Relaxed structures from a DFT study of interstitial H in amorphous Ga-Zn oxide (Ga:Zn = 5:1)

They can include metastable forms and reference structures, such as a clean host or a free molecule. Learned potentials proposed many of the starting structures, and made any amorphous part.

A periodic cell (Ga60HO102Zn12, charge +1), relaxed in r2SCAN:
175
Lattice="12.803 0 0 0 12.803 0 0 0 12.803" pbc="T T T"
O 0.437 2.067 0.082
Zn 11.827 10.633 0.099
Ga 9.57 3.151 0.226
Ga 2.47 9.992 0.27
O 10.079 1.418 0.369
O 7.661 6.375 0.444
Ga 3.883 7.204 0.364
O 5.348 0.226 0.533
O 9.039 11.731 0.619
Ga 2.165 2.207 0.784
O 11.066 4.189 0.794
Ga 6.83 7.99 0.815
O 10.438 9.294 0.845
O 5.49 4.25 0.942
Ga 7.17 12.458 0.906
O 12.797 7.312 1.048
Ga 5.818 2.108 1.104
O 11.921 12.246 1.288
O 2.307 0.388 1.381
O 1.078 10.535 1.372
O 3.897 10.519 1.403
O 8.309 3.605 1.5
Ga 7.076 4.985 1.472
Zn 1.123 5.767 1.631
O 5.142 7.984 1.608
Ga 3.983 12.364 1.553
Ga 8.705 10.101 1.672
O 3.057 6.131 1.839
Ga 10.171 12.655 1.795
Ga 11.411 8.097 1.94
O 7.298 1.273 1.971
O 4.336 2.289 2.168
O 1.894 3.43 2.165
Zn 3.851 4.236 2.209
O 6.986 11.158 2.219
Ga 0.76 12.41 2.192
O 7.957 8.518 2.309
Ga 10.97 4.975 2.472
O 10.251 6.729 2.6
Ga 4.434 9.242 2.806
Ga 8.619 2.344 2.917
O 9.792 10.989 2.943
Ga 1.142 9.613 3.034
O 0.09 1.199 3.122
O 12.665 5.312 3.058
O 7.239 5.768 3.112
O 9.96 1.027 3.17
Ga 8.589 7.112 3.292
O 2.687 8.632 3.265
O 12.323 8.87 3.329
O 4.586 12.63 3.279
O 10.037 3.825 3.491
Ga 3.312 6.692 3.643
Ga 1.195 2.616 3.674
O 1.206 11.392 3.753
Ga 6.133 11.676 3.794
Ga 4.285 1.535 3.85
O 4.385 5.057 3.922
O 4.837 7.684 4.221
O 5.196 10.141 4.257
Ga 11.404 0.914 4.405
Ga 6.218 6.469 4.5
H 11.464 9 4.514
O 2.76 2.245 4.601
O 8.121 2.65 4.691
Ga 9.871 10.685 4.735
Ga 0.267 5.319 4.843
O 1.911 6.208 4.817
O 5.382 2.469 4.987
O 7.867 7.35 4.954
O 0.455 3.506 5.127
O 6.72 12.788 5.101
Ga 9.707 3.443 5.257
O 10.795 9.115 5.291
O 10.838 12.111 5.342
Ga 1.467 12.231 5.351
Ga 4.758 4.163 5.526
O 0.117 0.666 5.622
O 8.26 10.522 5.586
O 10.943 2.178 5.702
O 3.092 0.082 5.783
Ga 6.955 1.778 5.841
Ga 4.642 9.085 5.783
O 5.838 5.572 6.059
O 11.975 6.087 6.109
Zn 8.06 8.706 6.256
Ga 2.139 7.038 6.445
Ga 3.061 1.99 6.519
O 9.539 4.686 6.549
O 0.938 8.447 6.483
O 3.358 10.258 6.528
Ga 12.672 2.311 6.606
O 3.857 7.555 6.621
Zn 11.772 8.05 6.627
Ga 7.428 11.852 6.642
O 0.719 11.294 6.804
O 3.561 3.809 6.866
Ga 11.809 12.106 6.909
O 6.105 8.64 6.971
O 8.09 0.749 7.062
O 6.59 3.079 7.25
O 5.655 11.322 7.196
Ga 4.01 12.087 7.162
Ga 1.762 9.869 7.322
Ga 11.171 4.994 7.381
O 1.522 1.805 7.508
Ga 5.489 6.797 7.48
O 4.423 1.196 7.582
Zn 7.945 4.409 7.716
O 12.244 3.591 7.867
O 1.673 6.144 7.964
O 9.159 8.507 7.951
O 12.079 0.656 8.215
O 7.199 6.141 8.183
O 10.888 11.083 8.23
O 7.814 10.952 8.308
Ga 5.517 2.319 8.547
Zn 3.157 4.841 8.481
Ga 6.167 10.048 8.502
O 11.891 7.714 8.604
Ga 1.257 0.336 8.743
O 2.832 11.938 8.669
Ga 8.441 1.278 8.796
O 9.068 3.007 8.798
Ga 9.392 10.183 8.775
O 4.446 6.313 8.947
Ga 0.889 7.442 8.985
Ga 7.98 7.53 9
O 10.58 5.344 9.124
O 1.636 9.181 9.057
Zn 0.464 3.091 9.45
O 6.725 1.277 9.503
O 6.568 8.532 9.585
Ga 11.335 12.348 9.626
O 0.359 11.801 9.738
O 9.534 0.248 9.857
O 4.564 3.231 9.874
Ga 10.785 6.986 9.908
Ga 10.192 3.73 10.018
O 2.073 4.099 9.953
O 5.29 10.705 10.068
O 1.515 1.505 10.153
Ga 3.803 11.729 10.266
Ga 1.144 10.347 10.415
O 8.954 7.148 10.507
Ga 3.124 2.227 10.571
Ga 5.154 6.57 10.594
O 9.365 10.239 10.633
O 1.074 6.839 10.716
O 4.259 0.617 10.752
O 11.784 3.229 10.806
O 6.283 5.172 10.974
Ga 6.066 0.833 11.176
Ga 2.053 5.344 11.269
Zn 6.279 9.525 11.286
O 2.622 10.904 11.438
Ga 9.162 11.975 11.418
O 9.148 4.045 11.503
Zn 8.076 5.644 11.475
O 11.149 12.092 11.524
O 11.24 7.496 11.562
O 0.185 9.589 11.748
Ga 5.124 3.934 11.767
O 3.788 5.718 11.816
O 7.353 12.465 11.803
O 5.301 7.845 11.916
Zn 9.563 8.694 11.877
O 6.221 2.422 12.122
Ga 0.224 7.766 12.104
O 3.345 2.878 12.311
Zn 11.855 0.826 12.502
Ga 12.46 3.684 12.483
O 0.963 4.923 12.661
O 2.42 8.217 12.749
O 7.657 9.34 12.66

A periodic cell (Ga60HO102Zn12, charge +1), relaxed in HSE06:
175
Lattice="12.803 0 0 0 12.803 0 0 0 12.803" pbc="T T T"
O 0.435 2.07 0.078
Zn 11.81 10.643 0.091
Ga 9.567 3.16 0.235
Ga 2.467 9.997 0.275
O 10.073 1.43 0.379
O 7.637 6.369 0.447
Ga 3.878 7.211 0.361
O 5.355 0.217 0.551
O 9.041 11.731 0.624
Ga 2.157 2.197 0.78
O 11.066 4.187 0.801
Ga 6.837 7.992 0.828
O 10.434 9.297 0.847
O 5.492 4.24 0.942
Ga 7.176 12.457 0.913
O 12.766 7.309 1.02
Ga 5.825 2.093 1.109
O 11.923 12.251 1.29
O 2.312 0.386 1.386
O 1.088 10.544 1.384
O 3.891 10.525 1.41
O 8.306 3.605 1.509
Ga 7.069 4.979 1.479
Zn 1.118 5.798 1.618
O 5.142 8.002 1.591
Ga 3.986 12.366 1.565
Ga 8.714 10.108 1.68
O 3.056 6.139 1.842
Ga 10.174 12.653 1.799
Ga 11.405 8.101 1.937
O 7.311 1.272 1.966
O 4.36 2.284 2.181
O 1.908 3.404 2.168
Zn 3.849 4.229 2.206
O 6.999 11.164 2.23
Ga 0.765 12.402 2.195
O 7.973 8.519 2.303
Ga 10.975 4.978 2.475
O 10.25 6.729 2.597
Ga 4.424 9.239 2.803
Ga 8.626 2.338 2.917
O 9.796 10.996 2.949
Ga 1.146 9.618 3.039
O 0.105 1.186 3.135
O 12.668 5.319 3.055
O 7.23 5.781 3.108
O 9.977 1.033 3.166
Ga 8.589 7.109 3.285
O 2.686 8.636 3.27
O 12.329 8.868 3.314
O 4.59 12.628 3.288
O 10.032 3.839 3.492
Ga 3.318 6.683 3.644
Ga 1.216 2.598 3.676
O 1.202 11.391 3.76
Ga 6.131 11.669 3.798
Ga 4.303 1.535 3.857
O 4.363 5.044 3.925
O 4.839 7.676 4.208
O 5.192 10.132 4.253
Ga 11.413 0.915 4.408
Ga 6.227 6.482 4.507
H 11.47 9.012 4.505
O 2.772 2.221 4.608
O 8.134 2.635 4.691
Ga 9.882 10.696 4.739
Ga 0.281 5.314 4.835
O 1.912 6.219 4.819
O 7.875 7.355 4.944
O 5.391 2.471 4.994
O 0.477 3.505 5.114
O 6.721 12.785 5.101
Ga 9.713 3.439 5.25
O 10.812 9.128 5.279
O 10.844 12.119 5.35
Ga 1.465 12.231 5.355
Ga 4.754 4.162 5.522
O 0.119 0.664 5.628
O 8.274 10.531 5.588
O 10.964 2.191 5.687
O 3.087 0.068 5.796
Ga 6.962 1.778 5.843
Ga 4.642 9.089 5.786
O 5.83 5.576 6.05
O 11.98 6.067 6.101
Zn 8.055 8.715 6.252
Ga 2.143 7.052 6.44
Ga 3.067 1.98 6.524
O 0.946 8.454 6.48
O 3.361 10.251 6.548
Ga 12.692 2.318 6.593
O 9.55 4.667 6.552
O 3.864 7.554 6.606
Zn 11.788 8.034 6.605
Ga 7.426 11.854 6.639
O 0.716 11.293 6.803
O 3.568 3.798 6.865
Ga 11.814 12.109 6.916
O 6.103 8.639 6.962
O 8.083 0.749 7.067
O 5.654 11.322 7.196
Ga 4.007 12.082 7.171
O 6.596 3.07 7.257
Ga 1.757 9.873 7.326
Ga 11.179 4.981 7.379
O 1.525 1.792 7.501
Ga 5.489 6.799 7.476
O 4.426 1.19 7.584
Zn 7.947 4.408 7.716
O 12.26 3.588 7.856
O 1.676 6.169 7.96
O 9.149 8.517 7.956
O 12.084 0.647 8.224
O 7.196 6.147 8.172
O 10.886 11.087 8.233
O 7.813 10.957 8.298
Ga 5.518 2.311 8.547
Zn 3.14 4.847 8.468
Ga 6.17 10.061 8.503
O 11.886 7.702 8.589
Ga 1.255 0.338 8.748
O 2.833 11.945 8.678
Ga 8.441 1.283 8.796
O 9.068 3.008 8.818
Ga 9.386 10.191 8.772
O 4.448 6.307 8.938
Ga 0.879 7.448 8.986
Ga 7.967 7.536 8.991
O 10.599 5.336 9.123
O 1.614 9.188 9.057
O 6.728 1.28 9.507
Zn 0.466 3.099 9.456
O 6.569 8.548 9.565
Ga 11.333 12.344 9.626
O 0.359 11.806 9.747
O 9.532 0.246 9.851
O 4.566 3.208 9.884
Ga 10.768 6.989 9.884
Ga 10.19 3.738 10.03
O 2.071 4.118 9.951
O 1.528 1.513 10.144
O 5.287 10.705 10.065
Ga 3.803 11.723 10.269
Ga 1.144 10.353 10.419
O 8.943 7.133 10.486
Ga 3.137 2.208 10.579
Ga 5.117 6.538 10.6
O 9.36 10.251 10.626
O 1.059 6.85 10.718
O 4.269 0.602 10.765
O 11.784 3.241 10.812
O 6.26 5.159 10.982
Ga 6.075 0.831 11.175
Ga 2.036 5.352 11.269
Zn 6.251 9.492 11.279
O 2.625 10.896 11.437
Ga 9.159 11.98 11.413
O 9.152 4.054 11.513
Zn 8.056 5.642 11.475
O 11.22 7.533 11.524
O 11.14 12.101 11.521
Ga 5.122 3.912 11.776
O 3.765 5.719 11.821
O 0.192 9.603 11.758
O 7.362 12.477 11.815
O 5.277 7.828 11.896
Zn 9.541 8.702 11.868
O 6.217 2.409 12.131
Ga 0.191 7.78 12.087
O 3.346 2.863 12.314
Zn 11.84 0.832 12.517
Ga 12.457 3.685 12.489
O 0.958 4.919 12.662
O 7.646 9.327 12.653
O 2.42 8.226 12.765

A periodic cell (Ga60HO102Zn12, charge -1), relaxed in r2SCAN:
175
Lattice="12.803 0 0 0 12.803 0 0 0 12.803" pbc="T T T"
O 7.611 9.312 0.002
O 0.402 2.122 0.098
O 2.369 8.203 0.065
Ga 2.373 10.001 0.223
Ga 9.537 3.162 0.288
Ga 3.881 7.244 0.384
O 10.122 1.451 0.458
O 5.363 0.253 0.585
O 7.549 6.332 0.569
O 9.043 11.796 0.57
Ga 2.132 2.185 0.805
O 10.996 4.261 0.793
O 10.444 9.29 0.813
O 12.629 7.33 0.893
Ga 7.184 12.513 0.927
Ga 6.95 7.964 1.105
Ga 5.848 2.124 1.204
O 5.521 4.258 1.153
O 11.937 12.239 1.212
O 2.284 0.349 1.355
O 3.855 10.532 1.365
O 1.077 10.508 1.461
O 8.346 3.624 1.631
Zn 1.112 5.972 1.579
O 5.168 8.025 1.616
Ga 8.697 10.137 1.588
Ga 3.984 12.375 1.574
Ga 7.113 5.011 1.743
O 3.065 6.133 1.84
Ga 10.208 12.708 1.784
O 7.349 1.296 2.028
Ga 11.388 8.117 1.985
O 4.319 2.228 2.202
O 1.881 3.321 2.24
O 7.001 11.186 2.216
Ga 0.744 12.345 2.214
Zn 3.759 4.162 2.301
Ga 10.944 5.012 2.5
O 8.049 8.6 2.486
O 10.245 6.752 2.641
Ga 4.432 9.302 2.77
O 9.826 11.055 2.783
O 12.69 5.337 2.938
Ga 8.716 2.348 3.02
Ga 1.207 9.592 3.109
O 0.066 1.06 3.166
O 9.983 0.954 3.281
O 7.418 5.865 3.295
O 2.754 8.623 3.309
O 4.6 12.58 3.305
O 12.467 8.672 3.407
O 10.189 3.752 3.554
Ga 3.392 6.665 3.633
Ga 1.154 2.467 3.736
Ga 8.88 7.488 3.737
O 1.173 11.349 3.83
Ga 6.203 11.643 3.838
Ga 4.324 1.485 3.897
O 4.435 5.039 3.906
O 4.897 7.658 4.235
O 5.185 10.132 4.264
Ga 9.726 10.545 4.497
Ga 11.363 0.758 4.599
O 2.776 2.181 4.623
Ga 6.299 6.478 4.586
Ga 0.314 5.184 4.712
O 1.982 6.06 4.728
O 10.052 8.726 4.654
O 8.198 2.701 4.77
O 5.434 2.522 4.932
O 6.585 0.076 5.133
O 0.365 3.412 5.098
O 7.785 7.419 5.223
O 8.011 10.687 5.236
Ga 9.823 3.487 5.349
Zn 11.928 8.079 5.288
O 10.902 11.746 5.299
Ga 1.354 12.24 5.428
Ga 4.753 4.165 5.518
O 0.093 0.707 5.692
Ga 4.591 9.003 5.744
O 3.01 0.01 5.845
O 11.998 6.152 5.777
Ga 6.968 1.839 5.854
O 10.83 2.052 5.865
O 5.828 5.55 6.106
O 1.06 8.393 6.141
Zn 7.824 8.997 6.225
Ga 2.136 6.907 6.35
Ga 3.017 1.967 6.523
O 9.669 4.821 6.543
O 3.837 7.481 6.59
H 11.459 9.319 6.575
O 3.439 10.209 6.634
Ga 7.381 11.886 6.584
Ga 12.501 2.221 6.842
O 3.558 3.78 6.837
Ga 11.681 10.876 6.75
O 0.704 11.168 6.828
O 5.989 8.662 7.035
O 8.065 0.716 7.087
Ga 1.78 9.706 7.197
Ga 4.003 12.081 7.201
O 6.655 3.11 7.264
Ga 11.315 5.358 7.428
O 5.707 11.423 7.363
O 4.464 1.195 7.486
Ga 5.469 6.773 7.509
O 1.53 1.827 7.571
Zn 8.075 4.488 7.705
O 12.263 3.803 7.841
O 1.775 6.048 7.901
O 7.942 10.458 7.885
O 7.185 6.167 8.234
O 10.785 11.173 8.334
O 11.974 6.995 8.378
Ga 5.488 2.356 8.488
Zn 3.19 4.713 8.532
Ga 6.145 10.007 8.524
O 12.159 1.112 8.583
O 9.501 8.3 8.589
O 2.861 11.978 8.726
Ga 1.25 0.403 8.825
Ga 8.39 1.346 8.79
O 9.074 3.02 8.775
Ga 0.88 7.242 8.933
O 1.431 9.079 8.937
Ga 9.41 10.125 8.949
O 4.413 6.297 8.963
O 10.186 5.411 9.118
Ga 7.951 7.439 9.232
O 6.681 1.354 9.515
Zn 0.334 3.023 9.478
Ga 11.323 12.558 9.533
O 6.591 8.565 9.643
O 0.313 11.775 9.605
O 4.441 3.261 9.708
Ga 10.62 7.121 9.674
O 9.453 0.266 9.818
Ga 10.104 3.82 10.04
O 1.974 4.087 9.997
O 5.373 10.746 10.119
O 1.538 1.478 10.295
Ga 1.161 10.358 10.291
Ga 3.864 11.768 10.291
Ga 3.116 2.289 10.586
Ga 5.065 6.527 10.622
O 1.114 6.871 10.726
O 9.158 10.331 10.742
O 4.263 0.664 10.809
O 11.711 3.369 10.847
O 8.795 7.082 10.828
O 6.172 5.137 11.072
Ga 6.05 0.955 11.206
O 11.259 7.893 11.173
Ga 2.002 5.328 11.305
Zn 6.235 9.457 11.382
O 2.649 10.849 11.357
Ga 9.146 12.093 11.427
O 11.141 12.176 11.444
O 9.009 3.926 11.54
Zn 7.964 5.543 11.634
O 5.113 7.881 11.837
O 0.336 9.706 11.8
O 7.361 12.634 11.832
O 3.739 5.677 11.889
Zn 9.48 8.676 11.875
Ga 0.137 7.856 11.986
Ga 5.034 4.035 12.053
O 6.149 2.507 12.207
O 3.336 2.927 12.355
Zn 11.882 0.842 12.484
Ga 12.413 3.742 12.526
O 0.945 4.942 12.719
Zn 11.757 10.664 12.8

A periodic cell (Ga60HO102Zn12, charge -1), relaxed in HSE06:
175
Lattice="12.803 0 0 0 12.803 0 0 0 12.803" pbc="T T T"
O 7.606 9.307 0.002
O 0.403 2.129 0.093
O 2.385 8.22 0.072
Ga 2.387 10.01 0.227
Ga 9.538 3.17 0.299
Ga 3.882 7.251 0.392
O 10.116 1.459 0.466
O 5.371 0.247 0.597
O 7.531 6.328 0.573
O 9.043 11.798 0.566
Ga 2.127 2.184 0.8
O 11.001 4.255 0.803
O 10.443 9.293 0.814
O 12.625 7.342 0.881
Ga 7.191 12.514 0.927
Ga 6.95 7.965 1.106
Ga 5.856 2.109 1.209
O 5.525 4.255 1.169
O 11.938 12.242 1.214
O 2.289 0.355 1.355
O 3.857 10.544 1.372
O 1.09 10.519 1.455
O 8.345 3.621 1.638
Zn 1.108 5.987 1.573
O 5.169 8.041 1.612
Ga 8.698 10.139 1.582
Ga 3.986 12.383 1.581
Ga 7.117 5.008 1.751
O 3.066 6.145 1.85
Ga 10.208 12.705 1.783
O 7.362 1.297 2.021
Ga 11.388 8.118 1.981
O 4.337 2.224 2.208
O 1.895 3.305 2.242
O 7.005 11.195 2.217
Ga 0.748 12.346 2.212
Zn 3.76 4.157 2.314
Ga 10.951 5.015 2.505
O 8.054 8.6 2.474
O 10.248 6.751 2.634
Ga 4.427 9.305 2.77
O 9.811 11.063 2.781
O 12.693 5.346 2.94
Ga 8.725 2.344 3.021
Ga 1.211 9.599 3.097
O 0.08 1.053 3.174
O 10.002 0.962 3.272
O 7.406 5.873 3.293
O 2.755 8.635 3.313
O 4.598 12.585 3.311
O 12.479 8.671 3.39
O 10.185 3.763 3.556
Ga 3.395 6.663 3.64
Ga 1.165 2.459 3.737
Ga 8.886 7.497 3.726
O 1.169 11.349 3.823
Ga 6.192 11.646 3.829
Ga 4.332 1.49 3.9
O 4.421 5.033 3.918
O 4.896 7.656 4.237
O 5.19 10.127 4.261
Ga 9.735 10.544 4.491
Ga 11.37 0.757 4.598
O 2.781 2.159 4.626
Ga 6.305 6.487 4.591
O 10.066 8.728 4.624
Ga 0.326 5.182 4.71
O 1.983 6.073 4.736
O 8.212 2.686 4.768
O 5.444 2.521 4.93
O 6.605 0.065 5.123
O 0.377 3.412 5.084
O 7.796 7.422 5.21
Ga 9.83 3.482 5.345
Zn 11.937 8.067 5.274
O 8.041 10.681 5.263
O 10.908 11.745 5.292
Ga 1.345 12.232 5.424
Ga 4.762 4.16 5.522
O 0.091 0.701 5.693
Ga 4.59 9.005 5.748
Ga 6.976 1.833 5.848
O 12.005 6.139 5.776
O 10.843 2.053 5.857
O 2.995 12.798 5.852
O 5.825 5.556 6.103
O 1.057 8.385 6.16
Zn 7.81 8.995 6.219
Ga 2.142 6.91 6.358
Ga 3.015 1.958 6.522
O 9.68 4.801 6.55
O 3.843 7.482 6.588
H 11.425 9.318 6.571
O 3.434 10.201 6.639
Ga 7.381 11.883 6.586
Ga 11.673 10.873 6.746
O 3.562 3.768 6.828
O 0.694 11.151 6.813
Ga 12.501 2.205 6.852
O 5.989 8.663 7.033
O 8.052 0.714 7.093
Ga 1.775 9.704 7.2
Ga 3.997 12.075 7.199
O 6.659 3.101 7.257
Ga 11.322 5.347 7.426
O 5.702 11.415 7.351
O 4.47 1.183 7.462
Ga 5.471 6.775 7.512
O 1.53 1.813 7.567
Zn 8.077 4.486 7.709
O 12.273 3.796 7.835
O 1.785 6.063 7.91
O 7.934 10.477 7.906
O 7.185 6.173 8.231
O 10.791 11.165 8.335
O 11.975 6.986 8.381
Ga 5.486 2.341 8.469
Zn 3.192 4.702 8.529
Ga 6.146 10.018 8.525
O 12.162 1.108 8.585
O 9.493 8.307 8.596
O 2.867 11.989 8.73
Ga 1.252 0.408 8.833
Ga 8.386 1.346 8.791
O 9.063 3.02 8.801
Ga 0.877 7.247 8.934
O 1.426 9.084 8.939
O 4.423 6.292 8.964
Ga 9.406 10.132 8.951
O 10.197 5.405 9.119
Ga 7.943 7.446 9.228
O 6.677 1.36 9.513
Zn 0.34 3.036 9.483
Ga 11.323 12.555 9.529
O 6.593 8.577 9.633
O 0.318 11.779 9.605
O 4.422 3.24 9.664
Ga 10.611 7.119 9.66
O 9.45 0.258 9.806
O 1.974 4.103 10.006
Ga 10.099 3.827 10.052
O 5.36 10.742 10.116
O 1.549 1.491 10.288
Ga 1.156 10.359 10.293
Ga 3.861 11.769 10.293
Ga 3.129 2.287 10.586
Ga 5.043 6.503 10.632
O 1.104 6.882 10.73
O 9.167 10.338 10.742
O 4.27 0.658 10.819
O 8.778 7.074 10.817
O 11.709 3.38 10.851
O 6.146 5.12 11.088
Ga 6.055 0.965 11.204
O 11.235 7.879 11.166
Ga 1.992 5.34 11.309
Zn 6.219 9.439 11.376
O 2.642 10.85 11.356
Ga 9.145 12.097 11.421
O 11.137 12.192 11.437
O 9.016 3.937 11.555
Zn 7.945 5.543 11.635
O 5.112 7.862 11.835
O 0.317 9.704 11.786
O 7.368 12.653 11.836
O 3.724 5.68 11.903
Zn 9.466 8.673 11.867
Ga 0.106 7.861 11.972
Ga 5.024 4.038 12.097
O 6.134 2.505 12.218
O 3.338 2.926 12.355
Zn 11.87 0.851 12.499
Ga 12.411 3.746 12.527
O 0.938 4.946 12.718
Zn 11.747 10.674 12.788

A periodic cell (Ga60HO102Zn12, charge +1), relaxed in r2SCAN:
175
Lattice="12.803 0 0 0 12.803 0 0 0 12.803" pbc="T T T"
O 0.483 2.071 0.06
Zn 11.821 10.618 0.083
O 10.204 1.512 0.21
Ga 9.584 3.224 0.222
Ga 2.45 9.988 0.255
Ga 3.871 7.205 0.401
O 7.588 6.349 0.538
O 5.386 0.196 0.567
O 9.12 11.775 0.708
Ga 2.207 2.187 0.809
O 11.088 4.21 0.795
O 10.405 9.279 0.795
O 12.669 7.265 0.92
Ga 6.797 7.988 0.851
O 5.474 4.204 1.007
Ga 7.205 12.473 0.981
Ga 5.805 2.098 1.136
O 11.954 12.262 1.233
O 2.337 0.369 1.394
O 3.89 10.509 1.407
O 1.087 10.558 1.379
Ga 10.278 0.181 1.519
O 8.348 3.626 1.528
Ga 7.041 4.957 1.563
Zn 1.097 5.83 1.585
Ga 8.712 10.078 1.646
Ga 4.022 12.345 1.608
O 5.114 7.977 1.658
O 3.028 6.112 1.844
Ga 11.357 8.05 1.905
O 7.325 1.309 1.984
O 4.316 2.229 2.197
O 1.885 3.396 2.181
Zn 3.818 4.193 2.249
Ga 0.781 12.392 2.183
O 7.957 8.5 2.318
O 7.15 11.183 2.31
Ga 10.968 4.965 2.489
O 10.213 6.701 2.611
Ga 4.376 9.255 2.821
Ga 8.629 2.354 2.952
O 12.665 5.358 3.03
Ga 1.084 9.61 3.035
H 10.879 10.162 2.983
O 9.944 0.951 3.126
O 0.073 1.164 3.116
O 9.981 10.58 3.081
O 7.247 5.711 3.205
O 12.172 9.039 3.214
Ga 8.56 7.108 3.335
O 2.627 8.623 3.27
O 4.702 12.582 3.299
O 10.093 3.756 3.501
Ga 3.292 6.679 3.631
Ga 1.204 2.56 3.683
O 1.197 11.383 3.764
Ga 4.338 1.467 3.898
O 4.382 5.063 3.914
Ga 6.282 11.579 3.925
O 4.79 7.672 4.246
O 5.168 10.123 4.272
Ga 11.384 0.845 4.397
Ga 6.186 6.471 4.535
O 2.777 2.202 4.601
O 8.149 2.623 4.724
Ga 0.273 5.283 4.814
O 1.921 6.157 4.807
Ga 9.778 10.584 4.928
O 5.389 2.521 4.981
O 7.798 7.386 4.973
O 0.43 3.467 5.103
O 6.54 0.074 5.204
O 7.942 10.692 5.238
Ga 9.734 3.426 5.282
O 10.803 12.039 5.361
Ga 1.473 12.219 5.359
Ga 4.715 4.179 5.52
O 0.09 0.622 5.62
O 10.921 2.109 5.702
O 3.097 0.065 5.799
Ga 4.631 9.05 5.781
Ga 6.937 1.811 5.877
O 10.152 9.074 5.877
O 11.966 6.092 6.021
O 5.802 5.568 6.091
Zn 8.108 8.821 6.193
O 0.944 8.472 6.323
Ga 2.119 7.037 6.409
Zn 11.73 8.106 6.45
Ga 3.053 1.989 6.524
O 9.555 4.697 6.533
Ga 12.634 2.293 6.609
O 3.399 10.258 6.571
Ga 7.381 11.88 6.634
O 3.834 7.561 6.658
O 0.734 11.287 6.822
O 3.532 3.808 6.863
Ga 11.818 12.081 6.91
O 6.115 8.63 6.961
O 8.11 0.722 7.098
Ga 4.018 12.088 7.186
O 6.619 3.067 7.297
Ga 1.762 9.827 7.269
O 5.686 11.386 7.345
Ga 11.186 5.078 7.37
O 1.499 1.797 7.493
Ga 5.489 6.801 7.506
O 4.415 1.21 7.593
Zn 7.971 4.431 7.72
O 12.224 3.623 7.841
O 1.696 6.129 7.928
O 7.942 10.558 7.964
O 12.071 0.653 8.199
O 7.201 6.149 8.195
O 10.927 11.06 8.271
O 11.99 7.632 8.404
Zn 3.172 4.85 8.48
O 9.427 8.273 8.525
Ga 6.185 9.982 8.482
Ga 5.522 2.305 8.575
Ga 1.271 0.344 8.749
O 2.85 11.961 8.699
Ga 8.456 1.327 8.81
O 9.096 3.041 8.802
Ga 9.479 10.105 8.835
O 4.447 6.318 8.978
Ga 0.899 7.405 8.959
O 1.623 9.17 9.013
O 10.517 5.441 9.086
Ga 7.91 7.44 9.209
Zn 0.472 3.146 9.417
O 6.74 1.269 9.535
Ga 10.646 7.218 9.636
O 6.499 8.508 9.616
Ga 11.334 12.361 9.606
O 9.526 0.237 9.837
O 0.374 11.837 9.775
O 4.556 3.221 9.88
Ga 10.204 3.836 10.005
O 2.079 4.124 9.956
O 1.502 1.536 10.148
O 5.389 10.756 10.077
Ga 3.859 11.729 10.268
Ga 1.188 10.355 10.374
Ga 3.123 2.224 10.575
Ga 5.126 6.56 10.64
O 1.077 6.858 10.706
O 8.813 7.074 10.75
O 9.253 10.296 10.665
O 4.273 0.62 10.786
O 11.797 3.291 10.787
O 6.231 5.142 11.013
Ga 6.083 0.835 11.216
Ga 2.046 5.37 11.272
O 11.21 7.748 11.272
Zn 6.256 9.531 11.321
O 2.677 10.868 11.407
Ga 9.164 12.012 11.425
O 9.126 4.026 11.486
O 11.153 12.096 11.505
Zn 8.001 5.57 11.598
Ga 5.089 3.911 11.808
O 3.77 5.727 11.849
Zn 9.479 8.673 11.847
O 0.278 9.641 11.778
O 7.412 12.529 11.881
Ga 0.115 7.802 11.996
O 5.31 7.839 11.962
O 6.217 2.423 12.156
Zn 12.04 0.797 12.307
O 3.36 2.875 12.319
Ga 12.476 3.686 12.476
O 0.983 4.909 12.665
O 7.609 9.387 12.729
O 2.416 8.209 12.799
